Relaxed structures: Pnma CuSbS2(001) on I4/mmm Ca2ZnN2(110)

4 cells of CuSbS2(001) on 3 of Ca2ZnN2(110), with [120] along [3-3-1]; the film is strained by +3.7% and +0.3% in the plane and −1.4% along its normal. The learned potential PET-MAD placed the film on the substrate, for up to three pairs of terminations. DFT then relaxed up to 6 Å on each side of the interface, with the rest of the substrate held and the rest of the film rigid, and the same atoms of each slab alone.

The interface (54 Ca, 32 Cu, 54 N, 64 S, 32 Sb and 27 Zn atoms), relaxed in r2SCAN+rVV10:
263
Lattice="-7.5588 -6.2648 0 7.5588 -6.2648 0 0 0 64" pbc="T T F"
Zn -2.519 -6.268 7.497
Zn 2.52 -6.268 7.497
Zn 0 -0.003 7.497
N -0.001 -10.708 7.596
Ca -2.519 -10.427 7.59
Ca 2.521 -10.427 7.59
Ca 0.003 -8.368 7.589
N -2.526 -8.093 7.598
N 2.513 -8.093 7.598
N -2.521 -4.443 7.596
N 2.519 -4.443 7.596
Ca 0.001 -4.162 7.59
Ca -2.517 -2.103 7.589
Ca 2.522 -2.103 7.589
N -0.007 -1.829 7.598
N -5.043 -8.091 10.042
N -0.003 -8.091 10.042
N 5.036 -8.091 10.042
Zn -5.038 -6.266 10.036
Zn 0.001 -6.266 10.036
Zn 5.04 -6.266 10.036
N -5.04 -4.441 10.04
N 0 -4.441 10.04
N 5.039 -4.441 10.04
Ca -0.001 -10.493 10.066
Ca -2.52 -8.302 10.067
Ca 2.519 -8.302 10.067
Ca -2.52 -4.228 10.066
Ca 2.519 -4.228 10.066
Ca -0.001 -2.037 10.067
N 0 -10.703 12.561
Ca -5.039 -8.304 12.561
Ca 0 -8.304 12.561
Ca 5.039 -8.304 12.561
N -2.52 -8.091 12.561
N 2.52 -8.091 12.561
Zn -2.52 -6.265 12.561
Zn 2.52 -6.265 12.561
N -2.52 -4.439 12.561
N 2.52 -4.439 12.561
Ca -5.039 -4.226 12.561
Ca 0 -4.226 12.561
Ca 5.039 -4.226 12.561
N 0 -1.826 12.561
Zn 0 0 12.561
Ca 0 -10.491 15.081
Ca -2.52 -8.304 15.081
Ca 2.52 -8.304 15.081
N -5.039 -8.091 15.081
N 0 -8.091 15.081
N 5.039 -8.091 15.081
Zn -5.039 -6.265 15.081
Zn 0 -6.265 15.081
Zn 5.039 -6.265 15.081
N -5.039 -4.439 15.081
N 0 -4.439 15.081
N 5.039 -4.439 15.081
Ca -2.52 -4.226 15.081
Ca 2.52 -4.226 15.081
Ca 0 -2.039 15.081
N 0 -10.703 17.6
Ca -5.039 -8.304 17.6
Ca 0 -8.304 17.6
Ca 5.039 -8.304 17.6
N -2.52 -8.091 17.6
N 2.52 -8.091 17.6
Zn -2.52 -6.265 17.6
Zn 2.52 -6.265 17.6
N -2.52 -4.439 17.6
N 2.52 -4.439 17.6
Ca -5.039 -4.226 17.6
Ca 0 -4.226 17.6
Ca 5.039 -4.226 17.6
N 0 -1.826 17.6
Zn 0 0 17.6
Ca 0 -10.491 20.12
Ca -2.52 -8.304 20.12
Ca 2.52 -8.304 20.12
N -5.039 -8.091 20.12
N 0 -8.091 20.12
N 5.039 -8.091 20.12
Zn -5.039 -6.265 20.12
Zn 0 -6.265 20.12
Zn 5.039 -6.265 20.12
N -5.039 -4.439 20.12
N 0 -4.439 20.12
N 5.039 -4.439 20.12
Ca -2.52 -4.226 20.12
Ca 2.52 -4.226 20.12
Ca 0 -2.039 20.12
N 0 -10.703 22.64
Ca -5.039 -8.304 22.64
Ca 0 -8.304 22.64
Ca 5.039 -8.304 22.64
N -2.52 -8.091 22.64
N 2.52 -8.091 22.64
Zn -2.52 -6.265 22.64
Zn 2.52 -6.265 22.64
N -2.52 -4.439 22.64
N 2.52 -4.439 22.64
Ca -5.039 -4.226 22.64
Ca 0 -4.226 22.64
Ca 5.039 -4.226 22.64
N 0 -1.826 22.64
Zn 0 0 22.64
Ca 0.001 -10.512 25.11
N 0.005 -4.454 25.139
N -5.051 -4.449 25.125
N 5.032 -4.45 25.122
Ca -2.541 -4.243 25.107
Ca 2.523 -4.245 25.13
Ca -2.525 -8.328 25.176
Ca 2.504 -8.325 25.159
N -5.043 -8.094 25.244
N -0.038 -8.1 25.183
N 5.055 -8.094 25.197
Zn -5.045 -6.27 25.198
Zn -0.014 -6.282 25.153
Zn 5.04 -6.275 25.158
Ca -0.002 -2.064 25.173
N -0.032 -10.783 27.474
N -2.541 -4.514 27.459
N 2.547 -4.496 27.509
N 2.476 -8.152 27.59
Ca -0.002 -4.358 27.581
Ca 5.038 -4.321 27.604
Ca 0.023 -8.469 27.687
N -2.519 -8.183 27.746
Zn -2.557 -6.316 27.654
Zn 2.526 -6.322 27.659
Ca -5.063 -4.244 27.693
Ca -2.614 -2.197 27.68
Ca 2.547 -2.202 27.743
N -0.015 -1.929 27.7
Zn -0.009 -0.05 27.676
Cu -0.047 -2.151 29.526
Cu -2.449 -8.289 29.703
S -5.764 -6.065 29.989
S 5.307 -6.043 30.074
S 1.46 -5.947 30.277
S -2.042 -6.021 30.358
S 3.507 -9.284 30.594
Cu 1.585 -8.168 30.742
S -0.423 -9.146 30.756
Cu -2.187 -1.882 30.946
S -4.058 -9.072 31.178
Sb -0.183 -11.466 31.416
S -0.203 -2.901 31.517
Sb -4.025 -5.247 31.681
Sb 3.457 -5.165 31.757
Sb -0.291 -5.399 32.029
Sb 1.618 -1.853 33.433
Sb -2.253 -8.195 33.516
Sb 1.577 -8.16 33.607
Sb -2.172 -1.838 33.641
S -2.156 -10.592 34.028
S 1.59 -10.552 34.041
S -2.198 -4.241 34.116
S 1.637 -4.229 34.112
Cu -0.282 -11.366 35.091
Cu -4.061 -5.101 35.091
Cu -0.282 -5.101 35.091
Cu 3.498 -5.101 35.091
S -4.066 -7.411 35.183
S -0.286 -7.411 35.183
S 3.493 -7.411 35.183
S -0.287 -1.146 35.183
S -0.284 -10.548 37.233
S -4.063 -4.283 37.233
S -0.284 -4.283 37.233
S 3.496 -4.283 37.233
Cu -4.061 -8.233 37.319
Cu -0.282 -8.233 37.319
Cu 3.498 -8.233 37.319
Cu -0.282 -1.968 37.319
S -5.952 -7.41 38.368
S -2.173 -7.41 38.368
S 1.606 -7.41 38.368
S 5.386 -7.41 38.368
Sb -5.949 -4.976 38.869
Sb -2.17 -4.976 38.869
Sb 1.61 -4.976 38.869
Sb 5.389 -4.976 38.869
Sb -4.058 -8.419 40.666
Sb -0.279 -8.419 40.666
Sb 3.501 -8.419 40.666
Sb -0.279 -2.154 40.666
S -0.286 -12.25 41.161
S -4.065 -5.985 41.161
S -0.286 -5.985 41.161
S 3.493 -5.985 41.161
Cu -5.955 -5.156 42.207
Cu -2.176 -5.156 42.207
Cu 1.603 -5.156 42.207
Cu 5.383 -5.156 42.207
S -2.17 -9.111 42.3
S 1.609 -9.111 42.3
S -2.17 -2.846 42.3
S 1.609 -2.846 42.3
S -5.952 -5.979 44.343
S -2.172 -5.979 44.343
S 1.607 -5.978 44.343
S 5.387 -5.979 44.343
Cu -2.175 -8.292 44.44
Cu 1.604 -8.292 44.44
Cu -2.175 -2.027 44.44
Cu 1.604 -2.027 44.44
S -4.063 -9.117 45.485
S -0.283 -9.117 45.485
S 3.496 -9.117 45.485
S -0.283 -2.852 45.485
Sb -0.285 -11.553 45.977
Sb -4.064 -5.288 45.977
Sb -0.285 -5.288 45.977
Sb 3.495 -5.288 45.977
Sb -2.178 -8.101 47.767
Sb 1.601 -8.101 47.767
Sb -2.178 -1.836 47.767
Sb 1.601 -1.836 47.767
S -2.171 -10.536 48.265
S 1.608 -10.536 48.265
S -2.171 -4.271 48.265
S 1.608 -4.271 48.265
Cu -0.282 -11.366 49.309
Cu -4.061 -5.101 49.309
Cu -0.282 -5.101 49.309
Cu 3.498 -5.101 49.309
S -4.066 -7.411 49.402
S -0.286 -7.411 49.402
S 3.493 -7.411 49.402
S -0.287 -1.146 49.402
S -0.284 -10.548 51.451
Cu -4.061 -8.233 51.538
Cu -0.282 -8.233 51.538
Cu 3.498 -8.233 51.538
S -4.063 -4.283 51.451
S -0.284 -4.283 51.451
S 3.496 -4.283 51.451
Cu -0.282 -1.968 51.538
S -5.952 -7.451 52.54
S -2.173 -7.451 52.54
S 1.607 -7.451 52.54
S 5.386 -7.451 52.54
Sb -5.955 -5.078 53.031
Sb -2.175 -5.078 53.031
Sb 1.604 -5.078 53.031
Sb 5.384 -5.078 53.031
Sb -4.058 -8.505 55.023
Sb -0.278 -8.505 55.023
Sb 3.501 -8.505 55.023
Sb -0.278 -2.24 55.023
Cu -5.946 -5.11 55.725
Cu -2.166 -5.11 55.725
Cu 1.613 -5.11 55.725
Cu 5.393 -5.11 55.725
S -4.058 -6.235 55.901
S -0.279 -6.235 55.901
S 3.501 -6.235 55.901
S 7.28 -6.235 55.901
S -2.17 -9.276 56.543
S 1.61 -9.276 56.543
S -2.17 -3.011 56.543
S 1.61 -3.011 56.543

The strained slab of Pnma CuSbS2(001) alone (32 Cu, 64 S and 32 Sb atoms), relaxed in r2SCAN+rVV10:
128
Lattice="-7.5588 -6.2648 0 7.5588 -6.2648 0 0 0 40.32" pbc="T T F"
S -5.99 -6.074 6.924
S -2.207 -6.072 6.927
S 1.569 -6.071 6.93
S 5.349 -6.072 6.927
S -0.318 -9.28 7.585
S 3.459 -9.282 7.568
S -0.32 -3.013 7.601
S 3.462 -3.015 7.584
Cu -2.207 -8.165 7.747
Cu -2.213 -1.9 7.747
Cu 1.573 -1.901 7.744
Cu 1.573 -8.165 7.75
Sb -0.32 -11.559 8.439
Sb -4.1 -5.291 8.435
Sb -0.32 -5.296 8.446
Sb 3.46 -5.293 8.442
Sb -2.215 -8.159 10.438
Sb 1.565 -8.159 10.439
Sb -2.214 -1.894 10.438
Sb 1.565 -1.894 10.437
S -2.211 -10.538 10.911
S 1.569 -10.538 10.911
S -2.211 -4.274 10.911
S 1.569 -4.273 10.911
Cu -0.32 -11.327 11.937
Cu -4.1 -5.062 11.937
Cu -0.32 -5.062 11.937
Cu 3.459 -5.062 11.937
S -4.104 -7.373 12.03
S -0.325 -7.373 12.03
S 3.454 -7.373 12.03
S -0.325 -1.108 12.03
S -0.322 -10.509 14.079
S -4.102 -4.244 14.079
S -0.322 -4.244 14.079
S 3.457 -4.244 14.079
Cu -4.1 -8.194 14.166
Cu -0.32 -8.194 14.166
Cu 3.459 -8.194 14.166
Cu -0.32 -1.93 14.166
S -5.991 -7.372 15.215
S -2.212 -7.372 15.215
S 1.568 -7.372 15.215
S 5.347 -7.372 15.215
Sb 1.571 -11.202 15.715
Sb -2.208 -4.937 15.715
Sb 1.571 -4.937 15.715
Sb 5.35 -4.937 15.715
Sb -4.097 -8.381 17.512
Sb -0.318 -8.381 17.512
Sb 3.462 -8.381 17.512
Sb -0.317 -2.116 17.512
S -0.325 -12.212 18.008
S -4.104 -5.947 18.008
S -0.325 -5.947 18.008
S 3.455 -5.947 18.008
S -2.209 -9.073 19.147
S 1.571 -9.073 19.147
Cu -5.994 -5.118 19.054
Cu -2.215 -5.118 19.054
Cu 1.565 -5.118 19.054
Cu 5.344 -5.118 19.054
S -2.209 -2.808 19.147
S 1.571 -2.808 19.147
S -5.99 -5.94 21.19
S -2.211 -5.94 21.19
S 1.569 -5.94 21.19
S 5.348 -5.94 21.19
Cu -2.214 -8.253 21.286
Cu 1.566 -8.253 21.286
Cu -2.214 -1.988 21.286
Cu 1.566 -1.988 21.286
S -4.101 -9.079 22.331
S -0.322 -9.079 22.331
S 3.457 -9.079 22.331
S -0.322 -2.814 22.331
Sb -0.323 -11.515 22.824
Sb -4.103 -5.25 22.824
Sb -0.323 -5.25 22.824
Sb 3.456 -5.25 22.824
Sb -2.217 -8.063 24.613
Sb 1.563 -8.063 24.613
Sb 5.342 -8.063 24.613
Sb 1.563 -1.798 24.613
S -2.21 -10.497 25.111
S 1.569 -10.497 25.111
S -2.21 -4.232 25.111
S 1.569 -4.232 25.111
Cu -0.32 -11.327 26.156
S -4.104 -7.373 26.248
S -0.325 -7.373 26.248
S 3.454 -7.373 26.248
Cu -4.1 -5.062 26.156
Cu -0.32 -5.062 26.156
Cu 3.459 -5.062 26.156
S -0.325 -1.108 26.248
S -0.322 -10.509 28.297
S -4.102 -4.244 28.297
S -0.322 -4.244 28.297
S 3.457 -4.244 28.297
Cu -4.1 -8.194 28.384
Cu -0.32 -8.194 28.384
Cu 3.459 -8.194 28.384
Cu -0.32 -1.93 28.384
S -5.991 -7.412 29.387
S -2.211 -7.412 29.387
S 1.568 -7.412 29.387
S 5.348 -7.412 29.387
Sb -5.993 -5.039 29.877
Sb -2.214 -5.039 29.877
Sb 1.566 -5.039 29.877
Sb 5.345 -5.039 29.877
Sb -4.096 -8.467 31.869
Sb -0.317 -8.467 31.869
Sb 3.463 -8.467 31.869
Sb -0.317 -2.202 31.869
Cu -5.984 -5.072 32.572
Cu -2.205 -5.072 32.572
Cu 1.575 -5.072 32.572
Cu 5.354 -5.072 32.572
S -4.097 -6.196 32.747
S -0.317 -6.196 32.747
S 3.462 -6.196 32.747
S 7.242 -6.196 32.747
S -2.208 -9.238 33.389
S 1.571 -9.238 33.389
S -2.208 -2.973 33.389
S 1.571 -2.973 33.389

The interface (54 Ca, 32 Cu, 54 N, 64 S, 32 Sb and 27 Zn atoms), relaxed in r2SCAN+rVV10:
263
Lattice="-7.5588 -6.2648 0 7.5588 -6.2648 0 0 0 64" pbc="T T F"
Zn -2.519 -6.268 7.403
Zn 2.52 -6.268 7.403
Zn 0 -0.003 7.403
N -0.001 -10.708 7.502
Ca -2.519 -10.427 7.496
Ca 2.521 -10.427 7.496
Ca 0.003 -8.368 7.495
N -2.526 -8.093 7.504
N 2.513 -8.093 7.504
N -2.521 -4.443 7.502
N 2.519 -4.443 7.502
Ca 0.001 -4.162 7.496
Ca -2.517 -2.103 7.495
Ca 2.522 -2.103 7.495
N -0.007 -1.829 7.504
N -5.043 -8.091 9.948
N -0.003 -8.091 9.948
N 5.036 -8.091 9.948
Zn -5.038 -6.266 9.942
Zn 0.001 -6.266 9.942
Zn 5.04 -6.266 9.942
N -5.04 -4.441 9.946
N 0 -4.441 9.946
N 5.039 -4.441 9.946
Ca -0.001 -10.493 9.972
Ca -2.52 -8.302 9.973
Ca 2.519 -8.302 9.973
Ca -2.52 -4.228 9.972
Ca 2.519 -4.228 9.972
Ca -0.001 -2.037 9.973
N 0 -10.703 12.467
Ca -5.039 -8.304 12.467
Ca 0 -8.304 12.467
Ca 5.039 -8.304 12.467
N -2.52 -8.091 12.467
N 2.52 -8.091 12.467
Zn -2.52 -6.265 12.467
Zn 2.52 -6.265 12.467
N -2.52 -4.439 12.467
N 2.52 -4.439 12.467
Ca -5.039 -4.226 12.467
Ca 0 -4.226 12.467
Ca 5.039 -4.226 12.467
N 0 -1.826 12.467
Zn 0 0 12.467
Ca 0 -10.491 14.987
Ca -2.52 -8.304 14.987
Ca 2.52 -8.304 14.987
N -5.039 -8.091 14.987
N 0 -8.091 14.987
N 5.039 -8.091 14.987
Zn -5.039 -6.265 14.987
Zn 0 -6.265 14.987
Zn 5.039 -6.265 14.987
N -5.039 -4.439 14.987
N 0 -4.439 14.987
N 5.039 -4.439 14.987
Ca -2.52 -4.226 14.987
Ca 2.52 -4.226 14.987
Ca 0 -2.039 14.987
N 0 -10.703 17.506
Ca -5.039 -8.304 17.506
Ca 0 -8.304 17.506
Ca 5.039 -8.304 17.506
N -2.52 -8.091 17.506
N 2.52 -8.091 17.506
Zn -2.52 -6.265 17.506
Zn 2.52 -6.265 17.506
N -2.52 -4.439 17.506
N 2.52 -4.439 17.506
Ca -5.039 -4.226 17.506
Ca 0 -4.226 17.506
Ca 5.039 -4.226 17.506
N 0 -1.826 17.506
Zn 0 0 17.506
Ca 0 -10.491 20.026
Ca -2.52 -8.304 20.026
Ca 2.52 -8.304 20.026
N -5.039 -8.091 20.026
N 0 -8.091 20.026
N 5.039 -8.091 20.026
Zn -5.039 -6.265 20.026
Zn 0 -6.265 20.026
Zn 5.039 -6.265 20.026
N -5.039 -4.439 20.026
N 0 -4.439 20.026
N 5.039 -4.439 20.026
Ca -2.52 -4.226 20.026
Ca 2.52 -4.226 20.026
Ca 0 -2.039 20.026
N 0 -10.703 22.546
Ca -5.039 -8.304 22.546
Ca 0 -8.304 22.546
Ca 5.039 -8.304 22.546
N -2.52 -8.091 22.546
N 2.52 -8.091 22.546
Zn -2.52 -6.265 22.546
Zn 2.52 -6.265 22.546
N -2.52 -4.439 22.546
N 2.52 -4.439 22.546
Ca -5.039 -4.226 22.546
Ca 0 -4.226 22.546
Ca 5.039 -4.226 22.546
N 0 -1.826 22.546
Zn 0 0 22.546
Ca -0.002 -10.486 25.049
Ca -2.519 -8.329 24.995
N 5.04 -4.461 25.025
Ca -2.518 -4.194 25.029
Ca 2.524 -4.221 25.049
Ca 2.516 -8.282 25.052
N -5.045 -8.098 25.06
N 0.008 -8.098 25.061
N 5.04 -8.107 25.066
Zn -5.017 -6.278 25.12
Zn -0.019 -6.277 25.12
Zn 5.041 -6.282 25.06
N -4.991 -4.448 25.131
N -0.047 -4.448 25.131
Ca 0.006 -2.017 25.052
N -2.519 -8.088 27.383
N 2.546 -8.069 27.449
Zn -2.515 -6.325 27.378
N -0.023 -1.804 27.449
N -0.043 -10.686 27.461
Ca -2.518 -10.403 27.491
N 2.568 -4.421 27.46
Ca 2.4 -10.351 27.573
Ca 5.042 -8.26 27.617
Zn 2.557 -6.251 27.553
Zn 7.527 -6.251 27.555
Ca 0.125 -4.085 27.573
Ca 0.003 -8.369 27.692
N -2.509 -4.482 27.736
Ca 2.519 -2.103 27.692
Sb -2.528 -4.977 29.796
Sb -6.179 -5.705 30.326
Sb 1.188 -5.696 30.331
Sb 5.06 -5.704 30.311
S 1.332 -9.542 30.527
S 1.224 -3.272 30.528
S -2.499 -2.712 30.533
S -2.501 -9.592 30.583
Cu -4.423 -8.749 31.577
Cu -0.575 -8.746 31.575
Cu 3.088 -8.696 31.7
Cu -0.534 -2.427 31.703
S -4.428 -6.502 31.804
S -0.578 -6.494 31.794
S 3.141 -6.419 31.807
S 6.972 -6.418 31.806
S 3.167 -9.565 33.794
S -0.609 -9.526 33.773
S -0.614 -3.299 33.794
S 3.164 -3.263 33.774
Cu -0.608 -11.817 33.904
Cu -4.397 -5.605 33.857
Cu -0.608 -5.604 33.854
Cu 3.162 -5.553 33.905
S -6.282 -6.405 34.931
S -2.502 -6.405 34.931
S 1.277 -6.405 34.931
S 5.057 -6.405 34.931
Sb -2.503 -8.841 35.423
Sb 1.276 -8.841 35.423
Sb -2.503 -2.576 35.423
Sb 1.276 -2.576 35.423
Sb -0.617 -11.654 37.212
Sb -4.397 -5.389 37.212
Sb -0.617 -5.389 37.212
Sb 3.162 -5.389 37.212
S -4.39 -7.824 37.711
S -0.611 -7.824 37.711
S 3.169 -7.824 37.711
S -0.611 -1.559 37.711
S 1.274 -10.964 38.847
Cu -2.5 -8.654 38.755
Cu 1.279 -8.654 38.755
S -2.505 -4.699 38.847
S 1.274 -4.699 38.847
S 5.054 -4.699 38.847
Cu -2.5 -2.389 38.755
Cu 1.279 -2.389 38.755
S -2.503 -7.836 40.897
S 1.277 -7.836 40.897
S 5.056 -7.836 40.897
S 1.277 -1.571 40.897
Cu -6.28 -5.521 40.983
Cu -2.501 -5.521 40.983
Cu 1.279 -5.521 40.983
Cu 5.058 -5.521 40.983
S -0.612 -10.963 42.032
S -4.392 -4.699 42.032
S -0.612 -4.699 42.032
S 3.167 -4.699 42.032
Sb -4.388 -8.529 42.533
Sb -0.609 -8.529 42.533
Sb 3.17 -8.529 42.533
Sb -0.609 -2.264 42.533
Sb -6.277 -5.707 44.33
Sb -2.498 -5.707 44.33
Sb 1.282 -5.707 44.33
Sb 5.061 -5.707 44.33
S -2.505 -9.538 44.825
S 1.275 -9.538 44.825
S -2.505 -3.273 44.825
S 1.275 -3.273 44.825
Cu -4.395 -8.709 45.871
Cu -0.615 -8.709 45.871
Cu 3.164 -8.709 45.871
Cu -0.615 -2.444 45.871
S -4.389 -6.399 45.964
S -0.61 -6.399 45.964
S 3.17 -6.399 45.964
S 6.949 -6.399 45.964
S -0.611 -9.531 48.007
S 3.168 -9.531 48.007
S -0.611 -3.267 48.007
S 3.168 -3.267 48.007
Cu -0.614 -11.845 48.103
Cu -4.394 -5.58 48.103
Cu -0.614 -5.58 48.103
Cu 3.165 -5.58 48.103
S -6.282 -6.405 49.149
S -2.502 -6.405 49.149
S 1.277 -6.405 49.149
S 5.057 -6.405 49.149
Sb -2.503 -8.841 49.641
Sb 1.276 -8.841 49.641
Sb -2.503 -2.576 49.641
Sb 1.276 -2.576 49.641
Sb -0.617 -11.654 51.431
Sb -4.397 -5.389 51.431
Sb -0.617 -5.389 51.431
Sb 3.162 -5.389 51.431
S -4.39 -7.824 51.929
S -0.611 -7.824 51.929
S 3.169 -7.824 51.929
S -0.611 -1.559 51.929
Cu -2.501 -8.644 52.954
Cu 1.278 -8.644 52.954
Cu -2.501 -2.38 52.954
Cu 1.278 -2.38 52.954
S 1.27 -10.958 53.05
S -2.51 -4.693 53.05
S 1.27 -4.693 53.05
S 5.049 -4.693 53.05
S -2.504 -7.8 55.077
S 1.275 -7.8 55.077
S 5.054 -7.8 55.077
S 1.275 -1.535 55.077
Cu -6.272 -5.509 55.189
Cu -2.492 -5.509 55.189
Cu 1.287 -5.509 55.189
Cu 5.066 -5.509 55.189
S -0.607 -10.976 56.216
S -4.386 -4.711 56.216
S -0.607 -4.711 56.216
S 3.172 -4.711 56.216
Sb -4.391 -8.647 56.624
Sb -0.611 -8.647 56.624
Sb 3.168 -8.647 56.624
Sb -0.611 -2.382 56.624

The strained slab of Pnma CuSbS2(001) alone (32 Cu, 64 S and 32 Sb atoms), relaxed in r2SCAN+rVV10:
128
Lattice="-7.5588 -6.2648 0 7.5588 -6.2648 0 0 0 40.32" pbc="T T F"
Sb -6.275 -5.597 6.962
Sb -2.495 -5.597 6.963
Sb 1.284 -5.597 6.962
Sb 5.064 -5.597 6.961
S -2.496 -9.531 7.377
S 1.284 -9.53 7.376
S -2.496 -3.265 7.377
S 1.284 -3.265 7.376
Cu -4.385 -8.743 8.39
Cu -0.606 -8.743 8.39
Cu 3.174 -8.742 8.39
Cu -0.606 -2.478 8.39
S -4.385 -6.456 8.485
S -0.605 -6.457 8.485
S 3.174 -6.456 8.485
S 6.953 -6.456 8.485
S -0.608 -9.547 10.525
S 3.171 -9.547 10.525
S -0.608 -3.283 10.525
S 3.171 -3.283 10.525
Cu -0.608 -11.855 10.598
Cu -4.387 -5.59 10.598
Cu -0.608 -5.59 10.598
Cu 3.172 -5.59 10.598
S -6.277 -6.415 11.661
S -2.498 -6.415 11.661
S 1.282 -6.415 11.661
S 5.061 -6.415 11.661
Sb -2.499 -8.851 12.153
Sb 1.281 -8.851 12.153
Sb -2.499 -2.586 12.153
Sb 1.281 -2.586 12.153
Sb -0.613 -11.664 13.942
Sb -4.392 -5.399 13.942
Sb -0.613 -5.399 13.942
Sb 3.167 -5.399 13.942
S -4.385 -7.833 14.441
S -0.606 -7.833 14.441
S 3.173 -7.833 14.441
S -0.606 -1.569 14.441
Cu -2.496 -8.663 15.485
Cu 1.284 -8.663 15.485
Cu -2.496 -2.398 15.485
Cu 1.284 -2.398 15.485
S 1.279 -10.974 15.577
S -2.501 -4.709 15.577
S 1.279 -4.709 15.577
S 5.058 -4.709 15.577
S -2.498 -7.845 17.627
S 1.282 -7.845 17.627
S 5.061 -7.845 17.627
S 1.282 -1.581 17.627
Cu -6.275 -5.531 17.713
Cu -2.496 -5.531 17.713
Cu 1.284 -5.531 17.713
Cu 5.063 -5.531 17.713
S -0.608 -10.973 18.762
S -4.387 -4.708 18.762
S -0.608 -4.708 18.762
S 3.172 -4.708 18.762
Sb -4.384 -8.539 19.262
Sb -0.604 -8.539 19.262
Sb 3.175 -8.539 19.262
Sb -0.604 -2.274 19.262
Sb -6.272 -5.717 21.059
Sb -2.493 -5.717 21.059
Sb 1.286 -5.717 21.059
Sb 5.066 -5.717 21.059
S -2.5 -9.548 21.555
S 1.279 -9.548 21.555
S -2.5 -3.283 21.555
S 1.279 -3.283 21.555
Cu -4.39 -8.719 22.601
Cu -0.611 -8.719 22.601
Cu 3.169 -8.719 22.601
Cu -0.611 -2.454 22.601
S -4.384 -6.409 22.694
S -0.605 -6.409 22.694
S 3.175 -6.409 22.694
S 6.954 -6.409 22.694
S -0.607 -9.541 24.737
S 3.173 -9.541 24.737
S -0.607 -3.276 24.737
S 3.173 -3.276 24.737
Cu -0.61 -11.854 24.833
Cu -4.389 -5.59 24.833
Cu -0.61 -5.59 24.833
Cu 3.17 -5.59 24.833
S -6.277 -6.415 25.879
S -2.498 -6.415 25.879
S 1.282 -6.415 25.879
S 5.061 -6.415 25.879
Sb -2.499 -8.851 26.371
Sb 1.281 -8.851 26.371
Sb -2.499 -2.586 26.371
Sb 1.281 -2.586 26.371
Sb -0.613 -11.664 28.16
Sb -4.392 -5.399 28.16
Sb -0.613 -5.399 28.16
Sb 3.167 -5.399 28.16
S -4.385 -7.833 28.659
S -0.606 -7.833 28.659
S 3.173 -7.833 28.659
S -0.606 -1.569 28.659
Cu -2.497 -8.654 29.684
Cu 1.283 -8.654 29.684
Cu -2.496 -2.389 29.684
Cu 1.283 -2.389 29.684
S 1.274 -10.967 29.78
S -2.505 -4.703 29.78
S 1.274 -4.703 29.78
S 5.054 -4.703 29.78
S -2.5 -7.81 31.807
S 1.28 -7.81 31.807
S 5.059 -7.81 31.807
S 1.28 -1.545 31.807
Cu -6.267 -5.518 31.919
Cu -2.488 -5.518 31.919
Cu 1.292 -5.518 31.919
Cu 5.071 -5.518 31.919
S -0.602 -10.985 32.946
S -4.382 -4.72 32.946
S -0.602 -4.721 32.946
S 3.177 -4.721 32.946
Sb -4.386 -8.656 33.354
Sb -0.607 -8.656 33.354
Sb 3.173 -8.656 33.354
Sb -0.607 -2.392 33.354
